Relaxed surfaces of Ta2S (Pbcm)

Miller indices refer to the conventional cell with roughly a = 7.4 Å, b = 5.6 Å, c = 15.2 Å. A slab's termination, or an adsorbate's site, needn't be the most stable one. Unless it was free, the lattice is the bulk crystal's, which may come from another functional.

A (001) slab with H added as an adsorbate (1 H, 24 S and 48 Ta atoms), relaxed in r2SCAN with the first 38 atoms held:
73
Lattice="5.6162 7.3868 0 -5.6162 7.3868 0 0 0 30.152" pbc="T T F"
S -1.385 6.279 6.296
S 4.231 6.279 6.296
S -1.474 3.05 7.593
S 1.366 4.316 7.569
S -1.474 10.437 7.593
S 1.366 11.703 7.569
Ta -5.002 6.673 7.683
Ta 0.614 6.673 7.683
Ta -2.081 8.129 7.675
Ta 3.535 8.129 7.675
Ta -2.178 5.306 8.546
Ta 3.438 5.306 8.546
Ta 0.622 2.063 8.554
Ta 0.622 9.449 8.554
Ta 0.749 4.811 9.956
Ta -3.562 7.457 10.025
Ta 2.054 7.457 10.025
Ta -2.051 9.966 9.984
Ta 3.565 9.966 9.984
Ta 0.749 12.198 9.956
Ta -0.751 7.338 10.059
Ta 4.865 7.338 10.059
Ta 0.595 2.086 11.473
Ta -2.209 5.303 11.463
Ta 3.407 5.303 11.463
Ta 0.595 9.473 11.473
S -1.499 3.046 12.316
S 1.309 4.345 12.283
S -1.499 10.433 12.316
S 1.309 11.732 12.283
Ta -2.22 8.103 12.448
Ta 3.396 8.103 12.448
Ta -5.015 6.668 12.452
Ta 0.601 6.668 12.452
S -1.402 6.068 13.827
S 4.214 6.068 13.827
S -4.214 8.706 13.825
S 1.402 8.706 13.825
Ta -3.405 6.671 15.205
Ta 2.209 6.671 15.199
Ta -0.609 8.107 15.204
Ta 5.011 8.107 15.201
S 1.485 4.34 15.34
S 1.485 11.73 15.342
S -1.326 3.042 15.357
S -1.321 10.429 15.373
Ta -0.611 5.296 16.18
Ta -3.418 9.47 16.191
Ta 2.197 9.474 16.19
Ta -0.608 12.686 16.173
Ta -2.065 7.32 17.618
Ta 3.546 7.32 17.595
Ta -4.883 7.434 17.6
Ta 0.737 7.433 17.594
Ta -0.756 2.573 17.685
Ta -3.581 4.808 17.676
Ta 2.047 4.796 17.674
Ta -0.748 9.978 17.707
Ta -0.637 5.332 19.103
Ta -3.449 9.459 19.11
Ta 2.169 9.456 19.116
Ta -0.642 12.703 19.105
Ta -3.506 6.638 19.976
Ta 2.086 6.636 19.973
Ta -0.628 8.084 19.977
Ta 4.969 8.076 19.965
S -1.362 3.049 20.064
S 1.44 4.328 20.051
S -1.378 10.437 20.085
S 1.47 11.722 20.08
H 4.096 6.376 20.67
S -4.247 8.462 21.361
S 1.37 8.49 21.355

A (001) slab with N added as an adsorbate (1 N, 24 S and 48 Ta atoms), relaxed in r2SCAN with the first 38 atoms held:
73
Lattice="5.6162 7.3868 0 -5.6162 7.3868 0 0 0 30.152" pbc="T T F"
S -1.385 6.279 6.296
S 4.231 6.279 6.296
S -1.474 3.05 7.593
S 1.366 4.316 7.569
S -1.474 10.437 7.593
S 1.366 11.703 7.569
Ta -5.002 6.673 7.683
Ta 0.614 6.673 7.683
Ta -2.081 8.129 7.675
Ta 3.535 8.129 7.675
Ta -2.178 5.306 8.546
Ta 3.438 5.306 8.546
Ta 0.622 2.063 8.554
Ta 0.622 9.449 8.554
Ta 0.749 4.811 9.956
Ta -3.562 7.457 10.025
Ta 2.054 7.457 10.025
Ta -2.051 9.966 9.984
Ta 3.565 9.966 9.984
Ta 0.749 12.198 9.956
Ta -0.751 7.338 10.059
Ta 4.865 7.338 10.059
Ta 0.595 2.086 11.473
Ta -2.209 5.303 11.463
Ta 3.407 5.303 11.463
Ta 0.595 9.473 11.473
S -1.499 3.046 12.316
S 1.309 4.345 12.283
S -1.499 10.433 12.316
S 1.309 11.732 12.283
Ta -2.22 8.103 12.448
Ta 3.396 8.103 12.448
Ta -5.015 6.668 12.452
Ta 0.601 6.668 12.452
S -1.402 6.068 13.827
S 4.214 6.068 13.827
S -4.214 8.706 13.825
S 1.402 8.706 13.825
Ta -3.414 6.672 15.207
Ta 2.21 6.667 15.192
Ta -0.606 8.106 15.193
Ta 5.028 8.101 15.203
S 1.502 4.34 15.337
S 1.492 11.734 15.334
S -1.317 3.041 15.351
S -1.32 10.432 15.36
Ta -0.6 5.291 16.167
Ta -3.423 9.475 16.196
Ta 2.189 9.487 16.188
Ta -0.589 12.681 16.199
Ta -2.067 7.319 17.593
Ta 3.535 7.335 17.559
Ta -4.895 7.439 17.642
Ta 0.736 7.43 17.594
Ta -0.76 2.577 17.676
Ta -3.567 4.814 17.668
Ta 2.052 4.8 17.672
Ta -0.763 9.953 17.682
Ta -0.629 5.339 19.092
Ta -3.432 9.442 19.111
Ta 2.169 9.451 19.114
Ta -0.638 12.693 19.199
S 1.442 4.326 20.032
Ta 2.143 6.639 20.043
Ta -3.442 6.656 19.991
Ta -0.651 8.062 19.971
S -1.371 3.069 20.057
Ta 4.97 8.11 20.073
S -1.356 10.412 20.073
S 1.487 11.727 20.069
N 4.08 6.417 20.608
S 1.345 8.52 21.345
S -4.218 8.472 21.4

A (001) slab with OH added as an adsorbate (1 H, 1 O, 24 S and 48 Ta atoms), relaxed in r2SCAN with the first 38 atoms held:
74
Lattice="5.6162 7.3868 0 -5.6162 7.3868 0 0 0 30.152" pbc="T T F"
S -1.385 6.279 6.296
S 4.231 6.279 6.296
S -1.474 3.05 7.593
S 1.366 4.316 7.569
S -1.474 10.437 7.593
S 1.366 11.703 7.569
Ta -5.002 6.673 7.683
Ta 0.614 6.673 7.683
Ta -2.081 8.129 7.675
Ta 3.535 8.129 7.675
Ta -2.178 5.306 8.546
Ta 3.438 5.306 8.546
Ta 0.622 2.063 8.554
Ta 0.622 9.449 8.554
Ta 0.749 4.811 9.956
Ta -3.562 7.457 10.025
Ta 2.054 7.457 10.025
Ta -2.051 9.966 9.984
Ta 3.565 9.966 9.984
Ta 0.749 12.198 9.956
Ta -0.751 7.338 10.059
Ta 4.865 7.338 10.059
Ta 0.595 2.086 11.473
Ta -2.209 5.303 11.463
Ta 3.407 5.303 11.463
Ta 0.595 9.473 11.473
S -1.499 3.046 12.316
S 1.309 4.345 12.283
S -1.499 10.433 12.316
S 1.309 11.732 12.283
Ta -2.22 8.103 12.448
Ta 3.396 8.103 12.448
Ta -5.015 6.668 12.452
Ta 0.601 6.668 12.452
S -1.402 6.068 13.827
S 4.214 6.068 13.827
S -4.214 8.706 13.825
S 1.402 8.706 13.825
Ta -3.406 6.67 15.199
Ta 2.206 6.667 15.206
Ta -0.606 8.103 15.201
Ta 5.007 8.107 15.198
S 1.479 4.341 15.345
S 1.488 11.728 15.347
S -1.328 3.041 15.368
S -1.327 10.427 15.359
Ta -0.613 5.296 16.183
Ta -3.423 9.474 16.188
Ta 2.189 9.471 16.193
Ta -0.61 12.684 16.172
Ta -2.08 7.329 17.599
Ta 3.551 7.323 17.599
Ta -4.883 7.437 17.589
Ta 0.732 7.435 17.602
Ta -0.761 2.59 17.703
Ta -3.569 4.795 17.684
Ta 2.043 4.802 17.678
Ta -0.761 9.956 17.686
Ta -0.655 5.299 19.078
Ta 2.153 9.449 19.11
Ta -3.467 9.458 19.12
Ta -0.638 12.73 19.095
Ta -3.539 6.637 19.986
Ta 2.149 6.649 19.963
Ta -0.686 8.111 19.983
Ta 4.971 8.077 19.973
S -1.387 3.04 20.091
S 1.459 4.353 20.095
S -1.377 10.447 20.061
S 1.422 11.711 20.061
O -1.518 6.337 20.935
S 1.34 8.417 21.391
S -4.264 8.493 21.366
H -1.3 6.031 21.824

A (011) slab (24 S and 48 Ta atoms), relaxed in r2SCAN:
72
Lattice="7.3868 0 0 0 16.2532 0 0 0 26.8649" pbc="T T F"
S 3.129 4.555 7.435
S 3.199 11.891 8.396
Ta 1.068 3.704 8.469
Ta 5.391 4.574 8.675
S 3.12 8.25 8.782
Ta 7.276 13.807 8.935
S 6.42 9.707 9.162
S 1.132 1.466 9.311
Ta 2.925 5.953 9.415
Ta 1.072 11.164 9.419
Ta 5.445 7.373 9.61
Ta 5.404 12.014 9.676
S 4.431 2.741 9.957
Ta 0.907 8.158 9.978
Ta 0.128 5.457 10.206
Ta 2.643 13.29 10.353
Ta 6.74 2.501 10.715
Ta 5.33 14.629 10.794
Ta 0.683 15.764 10.837
Ta 2.144 3.407 11.076
S 3.061 15.529 11.123
Ta 4.868 4.717 11.457
Ta 0.025 12.924 11.48
S 4.29 7.068 11.68
Ta 6.747 10.135 11.747
S 6.063 0.483 11.981
S 1.392 8.582 12.24
Ta 2.136 11.099 12.161
Ta 2.085 6.109 12.296
S 4.361 10.042 12.27
Ta 6.688 7.044 12.391
Ta 4.756 12.452 12.661
S 3.057 1.85 12.758
Ta 7.328 4.274 12.842
Ta 2.082 13.969 13.146
Ta 0.707 1.436 13.325
Ta 6.68 14.817 13.54
Ta 5.305 2.284 13.719
Ta 0.058 11.98 14.023
S 4.33 14.403 14.107
Ta 2.631 3.801 14.203
Ta 0.699 9.209 14.473
S 3.026 6.211 14.595
S 5.995 7.671 14.625
Ta 5.302 10.144 14.569
Ta 5.25 5.155 14.703
S 1.323 15.77 14.883
Ta 0.639 6.118 15.118
S 3.097 9.185 15.185
Ta 7.362 3.329 15.385
Ta 2.519 11.536 15.408
S 4.325 0.724 15.742
Ta 5.242 12.846 15.788
Ta 6.703 0.489 16.028
Ta 2.056 1.624 16.07
Ta 0.647 13.752 16.15
Ta 4.744 2.963 16.512
Ta 7.259 10.796 16.659
Ta 6.48 8.095 16.887
S 2.956 13.512 16.908
Ta 1.983 4.24 17.189
Ta 1.942 8.88 17.255
Ta 6.315 5.089 17.446
Ta 4.461 10.3 17.45
S 6.255 14.787 17.554
S 0.967 6.546 17.703
Ta 0.11 2.446 17.93
S 4.266 8.003 18.083
Ta 1.995 11.679 18.19
Ta 6.319 12.55 18.396
S 4.188 4.362 18.469
S 4.258 11.698 19.429

A (112) slab (36 S and 72 Ta atoms), relaxed in r2SCAN:
108
Lattice="9.2794 0 0 -2.481 17.6798 0 0 0 27.0698" pbc="T T F"
S -2.048 15.14 7.51
Ta 5.575 7.463 7.72
S 3.484 6.227 7.757
Ta 1.256 7.37 8.182
Ta -1.2 8.735 8.306
Ta -0.957 11.464 8.546
Ta 7.65 5.868 8.629
Ta -0.009 14.521 8.639
S 4.297 14.388 8.775
Ta -1.33 16.994 8.882
S 1.271 12.411 8.986
S 0.677 5.239 9.129
Ta 5.651 9.847 9.112
Ta 1.497 16.947 9.161
S 6.78 3.62 9.257
Ta 1.164 9.85 9.438
Ta 4.847 5.122 9.55
S 0.368 1.365 9.771
Ta 3.403 7.745 9.846
S 6.43 12.169 9.826
Ta 5.164 1.784 10.017
S 3.204 3.31 9.96
Ta 6.556 14.679 10.03
Ta 4.126 16.414 9.97
S 3.51 10.156 10.21
Ta 6.377 7.496 10.372
Ta 2.255 14.447 10.398
Ta -0.002 7.219 10.647
Ta 2.523 1.085 10.927
Ta 7.726 9.937 10.994
Ta -0.539 12.929 11.019
Ta -0.201 15.822 11.128
S 6.842 0.742 11.307
Ta 2.056 5.144 11.301
Ta 6.592 17.268 11.544
Ta 7.009 4.987 11.602
S 3.669 12.801 11.587
S 0.697 9.324 11.693
S -0.005 3.867 11.822
Ta 2.22 17.11 11.955
Ta 4.889 9.251 12.107
Ta 4.523 6.41 12.163
Ta 4.27 3.488 12.3
Ta 5.936 12.245 12.254
Ta 4.337 14.951 12.519
S 0.912 12.134 12.814
Ta 2.063 7.645 12.907
Ta -2.061 14.735 12.893
S 6.535 3.139 13.121
Ta 7.057 7.515 13.131
S 3.584 1.326 13.313
S 7.003 10.115 13.311
Ta 1.466 2.755 13.444
Ta 0.879 14.484 13.403
Ta -0.548 17.186 13.625
Ta 0.039 5.457 13.667
S 9.094 0.935 13.757
S 3.194 9.826 13.759
Ta 3.141 12.425 13.939
S 3.663 16.802 13.948
Ta 2.979 5.206 14.177
Ta -1.145 12.296 14.163
S 0.007 7.807 14.256
Ta 5.86 4.99 14.551
Ta 4.262 7.695 14.815
Ta 5.928 16.453 14.769
Ta 5.675 13.531 14.907
Ta 5.308 10.689 14.962
Ta 7.978 2.831 15.115
S 0.923 16.074 15.248
S 0.221 10.616 15.377
Ta 3.606 2.673 15.526
S 6.529 7.14 15.483
Ta 3.188 14.954 15.467
S 5.837 1.519 15.763
Ta -1.138 14.797 15.769
Ta 1.119 4.119 15.941
Ta 0.876 1.176 16.143
Ta 1.458 7.012 16.05
Ta 2.472 10.003 16.076
Ta 0.92 12.722 16.423
Ta 7.943 5.493 16.672
Ta 3.82 12.445 16.698
S 6.687 9.785 16.86
Ta 3.641 5.262 17.039
Ta 7.514 0.477 17.053
Ta 6.072 3.527 17.099
S -2.286 16.631 17.109
S 3.767 7.771 17.244
Ta 6.795 12.196 17.224
S 3.031 0.896 17.299
Ta 5.35 14.818 17.52
Ta -0.246 10.091 17.632
S 3.417 16.321 17.813
Ta 8.701 2.994 17.908
S 0.242 14.702 17.941
Ta 4.547 10.094 17.958
S -0.353 7.53 18.084
Ta 2.248 2.946 18.188
S 5.901 5.553 18.295
Ta 0.927 5.42 18.431
Ta 2.548 14.072 18.44
Ta 1.875 8.477 18.524
Ta 2.118 11.206 18.764
Ta -0.338 12.57 18.888
S 6.714 13.714 19.313
Ta 4.622 12.478 19.35
S 2.966 4.801 19.56

A (010) slab (24 S and 48 Ta atoms), relaxed in r2SCAN:
72
Lattice="7.3868 0 0 0 15.252 0 0 0 27.6254" pbc="T T F"
Ta 0.025 11.439 7.717
S 3.279 9.375 7.97
S 3.279 13.503 7.97
Ta 5.494 9.985 8.983
Ta 5.494 12.893 8.983
Ta 1.095 9.131 9.071
Ta 1.095 13.747 9.071
Ta 2.824 11.439 9.287
S 6.466 0.031 9.353
S 3.075 1.779 9.404
S 3.075 5.847 9.404
S 6.466 7.595 9.353
Ta 0.075 11.439 10.415
Ta 5.394 2.319 10.5
Ta 5.394 5.307 10.5
Ta 0.894 1.33 10.566
Ta 2.851 3.813 10.644
Ta 0.894 6.296 10.566
Ta 4.75 11.439 11.537
Ta 0.154 3.813 11.629
Ta 6.756 8.946 11.598
Ta 6.756 13.932 11.598
Ta 2.146 9.938 11.713
Ta 2.146 12.94 11.713
S 4.392 9.056 12.14
S 4.392 13.822 12.14
S 1.406 0.026 12.513
S 4.389 1.503 12.511
S 4.389 6.123 12.511
S 1.406 7.6 12.513
Ta 4.882 3.813 13.107
Ta 0.02 11.439 13.117
Ta 6.743 1.369 13.191
Ta 6.743 6.257 13.191
Ta 2.156 2.366 13.332
Ta 2.156 5.26 13.332
Ta 5.231 9.992 14.293
Ta 5.231 12.886 14.293
Ta 0.643 8.995 14.434
Ta 0.643 13.883 14.434
Ta 7.367 3.813 14.508
Ta 2.505 11.439 14.518
S 5.981 7.652 15.112
S 2.997 9.129 15.114
S 2.997 13.749 15.114
S 5.981 15.226 15.112
S 2.995 1.43 15.485
S 2.995 6.196 15.485
Ta 5.241 2.312 15.912
Ta 5.241 5.314 15.912
Ta 0.631 1.32 16.027
Ta 0.631 6.306 16.027
Ta 7.233 11.439 15.997
Ta 2.636 3.813 16.088
Ta 4.535 11.439 16.982
Ta 6.493 8.956 17.06
Ta 1.993 9.945 17.125
Ta 1.993 12.933 17.125
Ta 6.493 13.922 17.06
Ta 7.311 3.813 17.211
S 4.312 9.405 18.222
S 4.312 13.473 18.222
Ta 4.563 3.813 18.338
S 0.921 7.657 18.273
S 0.921 15.221 18.273
Ta 6.292 1.505 18.555
Ta 1.893 2.359 18.642
Ta 1.893 5.267 18.642
Ta 6.292 6.121 18.555
S 4.108 1.749 19.655
S 4.108 5.877 19.655
Ta 7.362 3.813 19.909

A (121) slab (60 S and 120 Ta atoms), relaxed in r2SCAN:
180
Lattice="15.805 0 0 -6.9047 15.4762 0 0 0 29.3148" pbc="T T F"
S 2.882 1.041 7.281
S 3.46 5.518 7.714
S 0.17 14.581 7.699
Ta 5.149 0.621 8.006
Ta 3.695 3.169 8.203
Ta 6.486 3.18 8.23
Ta -1.022 3.308 8.311
S 10.034 5.635 8.264
Ta 9.3 3.362 8.683
Ta 1.339 4.835 8.783
S 10.046 1.141 8.922
Ta 7.705 5.705 8.915
S 0.452 7.417 8.871
Ta 1.356 12.748 8.919
Ta 1.362 1.97 9.143
S -3.481 13.19 9.261
Ta -1.302 5.82 9.437
Ta 1.378 9.753 9.364
Ta 7.692 0.872 9.532
S 6.079 7.475 9.577
Ta -1.145 13.882 9.742
Ta 5.083 5.017 9.851
S -3.375 9.357 9.884
S 3.371 13.596 9.882
Ta 8.209 8.624 10.084
S -6.263 15.183 10.136
Ta 14.539 1.23 10.176
Ta -0.995 8.896 10.444
Ta 5.618 12.536 10.392
Ta 5.123 1.952 10.459
Ta 12.776 3.641 10.511
S 12.374 6.038 10.507
S 3.276 9.117 10.667
Ta 7.495 3.603 10.766
Ta 5.703 9.788 10.764
Ta 8.146 11.302 10.762
Ta -2.786 11.47 10.773
Ta -0.163 3.686 10.863
Ta 10.035 5.171 10.872
Ta 0.044 11.484 10.876
S 12.389 1.367 11.227
Ta 2.746 3.678 11.162
S 3.258 6.11 11.155
Ta 3.147 11.493 11.191
Ta -5.201 12.995 11.166
Ta 10.038 2.26 11.342
Ta 0.858 6.303 11.349
Ta 1.443 14.042 11.53
S -0.747 15.332 11.542
S 9.749 7.632 11.629
Ta 10.584 10.088 11.62
Ta 7.419 6.349 11.715
Ta 8.078 14.03 11.904
S 3.276 1.421 11.996
Ta 0.867 1.384 12.157
S 5.628 13.982 12.247
Ta 1.408 9.224 12.343
Ta -1.758 5.474 12.451
S -0.77 7.855 12.604
S -3.517 13.976 12.62
Ta 7.494 1.521 12.679
Ta -1.153 13.211 12.819
S 9.663 0.17 12.868
Ta 8.025 9.212 12.89
Ta 14.042 2.534 12.951
Ta 5.723 4.036 12.964
S 5.572 9.378 13.084
Ta 6.216 11.736 13.058
Ta 8.714 4.096 13.235
S 5.506 6.427 13.242
Ta -1.159 10.348 13.247
S -3.533 9.475 13.323
Ta 0.675 4.113 13.402
Ta 9.088 11.821 13.392
Ta 1.342 11.853 13.413
Ta 3.145 5.613 13.565
Ta 11.582 4.137 13.652
S 12.189 6.513 13.689
S 15.074 0.308 13.819
Ta -3.762 11.864 13.77
Ta 3.745 13.381 13.785
Ta 9.757 6.638 13.869
S 5.521 1.9 14.084
Ta 3.145 2.722 14.081
S 2.699 8.11 14.14
Ta -5.47 14.401 14.058
S 12.175 1.875 14.423
Ta 0.538 6.772 14.428
Ta 3.722 10.491 14.352
Ta 1.151 14.507 14.623
Ta 9.745 1.859 14.692
Ta 10.358 9.594 14.887
S -1.279 14.491 14.891
Ta 7.174 5.876 14.963
S 8.197 8.256 15.175
Ta 7.751 13.645 15.234
S 5.375 14.467 15.23
Ta 0.561 1.966 15.256
Ta 1.139 9.729 15.446
S 2.726 0.582 15.496
Ta 7.151 2.985 15.53
Ta -1.147 4.503 15.544
S -1.293 9.854 15.626
Ta 7.751 10.754 15.749
Ta -0.686 12.23 15.663
Ta 1.808 4.545 15.923
Ta 9.554 4.514 15.902
Ta 10.221 12.254 15.913
S -1.376 6.892 15.991
Ta 12.055 6.019 16.068
S 5.39 9.939 16.073
Ta 2.182 12.27 16.08
S 5.324 6.989 16.23
Ta 4.68 4.631 16.257
S 8.138 0.72 16.447
Ta 2.871 7.154 16.424
Ta 5.173 12.331 16.351
Ta -3.146 13.833 16.364
Ta 12.049 3.156 16.495
Ta 3.402 14.845 16.636
S 14.413 2.391 16.695
S 11.667 8.512 16.71
Ta -3.151 10.893 16.864
Ta 9.488 7.143 16.971
S 5.268 2.385 17.068
Ta -5.776 14.983 17.158
S 7.62 14.946 17.319
Ta 2.818 2.337 17.41
Ta 3.477 10.018 17.599
Ta 0.312 6.278 17.695
S 1.147 8.735 17.686
S 11.643 1.035 17.773
Ta 9.453 2.324 17.784
Ta 10.039 10.064 17.966
Ta 0.858 14.106 17.972
Ta 0.292 3.371 18.149
Ta 7.749 4.874 18.123
S -1.493 15 18.087
S 7.638 10.256 18.16
Ta 8.15 12.688 18.153
Ta 10.852 4.883 18.439
Ta 0.861 11.195 18.443
Ta -2.123 4.896 18.542
Ta -4.746 12.68 18.452
Ta 3.401 12.764 18.548
Ta 2.75 5.065 18.553
Ta 5.193 6.579 18.55
S 7.62 7.249 18.648
S -1.478 10.329 18.808
Ta -1.88 12.726 18.804
Ta 5.278 3.83 18.922
Ta 11.891 7.471 18.871
Ta 5.773 14.415 18.855
Ta -3.643 15.136 19.138
S 1.354 1.183 19.179
Ta 2.687 7.743 19.231
S 7.525 2.77 19.432
S -1.533 7.009 19.431
Ta 5.813 11.349 19.464
Ta 12.041 2.485 19.573
S 4.817 8.892 19.738
Ta 10.109 0.018 19.783
Ta -3.607 10.546 19.878
Ta 9.518 6.614 19.95
S 14.377 3.176 20.054
Ta -6.271 14.397 20.172
Ta 9.54 3.618 20.396
S 10.444 8.95 20.444
Ta 3.191 10.661 20.4
S 0.85 15.226 20.392
Ta 9.557 11.531 20.532
Ta 1.596 13.004 20.632
Ta -3.887 13.059 21.003
S 0.862 10.731 21.05
Ta 4.41 13.187 21.085
Ta 7.201 13.198 21.111
Ta 12.652 0.27 21.309
S 10.726 1.786 21.616
S 7.436 10.849 21.601
S 8.014 15.326 22.034

A (123) slab (60 S and 120 Ta atoms), relaxed in r2SCAN:
180
Lattice="15.805 0 0 -4.909 17.1648 0 0 0 29.0227" pbc="T T F"
Ta 1.401 10.809 7.829
S 12.387 11.548 8.041
Ta -1.079 12.136 8.344
S 3.299 12.238 8.256
S 3.335 4.02 8.576
S -0.492 14.364 8.961
Ta 1.444 8.297 9.138
S 9.966 4.312 9.165
S 0.404 6.042 9.221
Ta 5.567 11.371 9.163
Ta 3.745 1.974 9.731
S 12.406 8.098 9.679
Ta 6.499 1.843 9.799
Ta 7.623 4.476 9.751
Ta 8.149 10.374 9.843
Ta 1.483 13.093 9.755
S 6.024 6.363 9.855
Ta 8.159 7.632 9.907
Ta 10.654 12.022 9.862
Ta 14.719 1.93 9.966
Ta 1.336 3.607 9.965
Ta -2.772 10.344 10.09
Ta 0.087 10.425 10.065
Ta 9.268 2.227 10.205
Ta 0.607 16.295 10.169
Ta -1.328 4.695 10.266
Ta 3.163 10.681 10.285
Ta 8.041 13.212 10.34
S 5.601 13.487 10.303
Ta -1.006 7.844 10.382
Ta 5.709 8.903 10.358
S 3.311 8.271 10.595
S 2.726 15.073 10.575
S -3.511 13.661 10.68
S -1.543 17.001 10.846
Ta 4.973 4.09 10.866
Ta 10.514 9.372 11.063
S 10.11 0.236 11.173
Ta 1.266 1.013 11.175
S 12.344 5.198 11.223
Ta -1.125 12.814 11.179
S 8.32 15.507 11.223
S 9.638 7.022 11.699
Ta 7.734 0.12 11.777
Ta 9.991 4.513 11.795
S 3.191 5.559 11.78
Ta 12.758 2.931 11.924
Ta 0.788 5.778 11.939
Ta 6.218 11.558 11.879
Ta 10.368 14.34 12
Ta 1.425 8.848 12.104
Ta 3.762 13.305 12.092
Ta 14.389 0.339 12.234
Ta 5.072 1.328 12.244
Ta 7.421 3.021 12.161
Ta 7.364 5.914 12.217
Ta 9.13 11.651 12.246
Ta -0.233 3.07 12.276
Ta 1.364 11.701 12.29
Ta 7.998 9.046 12.483
Ta 12.078 11.945 12.508
Ta 2.672 3.275 12.566
Ta -1.088 10.205 12.631
Ta 1.164 14.625 12.585
S 5.582 9.309 12.684
S 12.35 9.539 12.708
S -0.805 7.636 12.759
S -1.259 14.632 12.83
S -4.182 16.329 12.793
Ta 9.987 1.929 13.123
S 5.422 14.808 13.124
Ta 14.02 5.278 13.252
S 12.351 1.08 13.367
Ta 7.793 13.999 13.399
Ta 3.738 10.731 13.579
S 5.464 6.422 13.663
S 1.26 16.745 13.842
S 3.273 1.363 13.961
S 12.15 6.702 13.993
Ta 9.715 6.864 14.136
S 2.708 8.361 14.117
Ta 0.847 1.293 14.23
Ta 5.675 4.054 14.16
Ta 3.102 5.781 14.234
Ta 10.38 10.04 14.237
Ta -0.659 12.727 14.246
Ta 8.661 4.208 14.369
Ta -3.135 14.609 14.43
Ta 3.496 15.612 14.419
Ta 0.619 4.277 14.543
Ta 10.277 12.888 14.48
Ta 7.4 1.553 14.604
Ta 14.031 2.556 14.593
Ta 2.235 12.957 14.653
Ta 11.555 4.438 14.777
Ta 0.516 7.125 14.786
Ta 7.794 11.383 14.788
Ta 10.049 15.872 14.792
S 8.188 8.804 14.906
Ta 1.181 10.301 14.887
Ta 5.221 13.111 14.863
S -1.254 10.463 15.029
S 7.623 15.802 15.061
S 9.636 0.42 15.181
Ta 7.158 6.434 15.444
S 5.432 10.743 15.359
Ta 3.103 3.166 15.624
S -1.455 16.085 15.655
Ta -3.124 11.887 15.771
S 5.474 2.356 15.899
Ta 0.909 15.236 15.9
S 15.078 0.836 16.23
S 12.155 2.533 16.193
S -1.454 7.626 16.315
S 5.314 7.856 16.338
S 11.701 9.529 16.263
Ta 9.732 2.54 16.438
Ta 11.984 6.96 16.392
Ta -1.182 5.22 16.515
Ta 2.898 8.119 16.54
Ta 8.224 13.89 16.457
Ta 9.532 5.463 16.733
Ta 11.129 14.095 16.747
Ta 1.766 5.514 16.777
Ta 3.532 11.251 16.805
Ta 5.824 15.836 16.779
Ta -3.493 16.826 16.789
Ta 7.134 3.86 16.931
Ta 9.471 8.317 16.919
Ta 3.475 14.144 16.862
Ta 0.528 2.825 17.023
Ta 4.678 5.607 17.144
Ta 10.108 11.387 17.083
Ta -1.862 14.234 17.099
S 7.705 11.606 17.242
Ta 0.905 12.652 17.228
Ta 3.162 17.045 17.246
S 1.258 10.143 17.324
S 2.576 1.658 17.799
Ta 12.021 4.351 17.844
S -1.448 11.967 17.8
Ta 9.63 16.152 17.848
S 0.786 16.929 17.85
Ta 0.382 7.792 17.959
S 12.439 0.163 18.177
Ta 5.923 13.075 18.156
S 14.407 3.504 18.343
S 8.17 2.092 18.447
S 7.585 8.894 18.427
Ta 11.902 9.321 18.64
S 5.296 3.677 18.72
Ta 2.855 3.953 18.683
Ta 7.733 6.484 18.737
Ta 5.187 8.262 18.665
Ta 12.224 12.47 18.756
Ta 1.628 14.938 18.818
Ta 10.289 0.87 18.854
Ta 13.668 6.821 18.933
Ta 10.809 6.739 18.958
Ta 2.737 9.533 19.115
Ta 9.56 13.558 19.058
Ta -3.822 15.235 19.056
Ta 0.242 5.143 19.161
Ta 2.747 6.791 19.18
S 4.872 10.801 19.167
Ta 4.397 15.322 19.223
Ta 9.413 4.072 19.267
S -1.51 9.067 19.343
Ta 3.273 12.689 19.271
Ta 7.151 15.191 19.291
S 10.493 11.123 19.801
Ta 5.33 5.794 19.859
Ta 9.452 8.868 19.885
S 0.93 12.853 19.858
S 11.388 2.8 20.062
S 7.561 13.145 20.447
Ta 11.976 5.028 20.678
S 7.597 4.927 20.767
S -1.491 5.617 20.982
Ta 9.495 6.356 21.194
